Relaxed structures: AlAs0.75Sb0.25/AlAs on AlAs0.75Sb0.25(001)

Each layer is strained to the substrate's lattice, and an alloy is one quasirandom cell.

A superlattice of the two layers (Al48As42Sb6), relaxed in r2SCAN:
96
Lattice="8.1883 0 0 0 8.1883 0 0 0 33.9809" pbc="T T T"
Al 0.084 4.069 0.632
Al 8.185 0.028 0.723
Al 4.006 4.094 0.675
Al 4.099 0.003 0.762
As 2.028 0.023 2.118
As 2.024 4.069 2.118
As 6.164 0.03 2.167
Sb 6.159 4.078 2.172
Al 1.96 6.144 3.461
Al 2.038 2.04 3.554
Al 6.26 6.249 3.627
Al 6.148 1.955 3.713
As 0.058 2.032 5.038
As 4.034 2.028 5.028
As 0.077 6.158 5.039
Sb 4.05 6.152 5.03
Al 0.104 4.09 6.432
Al 0.121 0.004 6.451
Al 3.967 0.098 6.533
Al 3.984 3.989 6.513
As 2.022 0.015 7.993
Sb 6.156 0.013 7.978
As 2.024 4.079 7.987
Sb 6.157 4.079 7.979
Al 2.03 2.033 9.399
Al 2.044 6.155 9.381
Al 6.152 2.047 9.606
Al 6.136 6.141 9.584
As 0.063 2.029 10.877
As 4.028 2.03 10.881
As 0.059 6.159 10.878
As 4.027 6.159 10.88
Al 0.12 4.08 12.219
Al 3.964 4.095 12.242
Al 0.034 0.017 12.296
Al 4.057 0 12.317
As 2.03 0.016 13.737
As 6.156 0.026 13.675
As 2.026 4.074 13.746
Sb 6.15 4.081 13.692
Al 1.953 6.145 15.092
Al 6.249 6.253 15.143
Al 6.143 1.949 15.223
Al 2.039 2.036 15.172
As 0.011 2.026 16.599
As 4.079 2.021 16.598
As 0.02 6.162 16.611
Sb 4.086 6.157 16.605
Al 0.022 0.009 18.024
Al 8.185 4.084 17.984
Al 4.075 0.096 18.113
Al 4.1 3.989 18.07
As 6.165 0.019 19.431
As 2.026 4.073 19.417
As 6.165 4.072 19.423
As 2.024 0.02 19.469
Al 6.169 2.047 20.836
Al 2.022 2.058 20.847
Al 2.046 6.13 20.806
Al 6.144 6.138 20.796
As 4.098 2.051 22.197
As 8.187 2.05 22.246
As 4.097 6.137 22.188
As 8.187 6.137 22.196
Al -0.001 4.104 23.604
Al 4.097 4.096 23.586
Al 0.001 8.177 23.599
Al 4.096 8.186 23.581
As 2.052 4.098 24.978
As 6.138 4.098 24.978
As 2.052 8.184 24.977
As 6.139 8.185 24.977
Al 2.049 2.048 26.362
Al 6.141 2.05 26.36
Al 2.051 6.14 26.367
Al 6.14 6.139 26.364
As 4.097 2.051 27.749
As 8.187 2.051 27.749
As -0.001 6.138 27.749
As 4.098 6.137 27.748
Al 8.181 0 29.128
Al 0.002 4.095 29.146
Al 4.094 4.097 29.141
Al 4.103 8.186 29.123
As 2.052 4.099 30.536
As 6.139 4.099 30.533
As 2.052 8.185 30.487
As 6.138 8.185 30.524
Al 2.06 2.022 31.885
Al 6.132 2.046 31.908
Al 6.14 6.144 31.925
Al 2.049 6.168 31.903
As 0.013 2.023 33.252
As 4.085 2.026 33.303
As 0.011 6.165 33.301
As 4.083 6.165 33.31
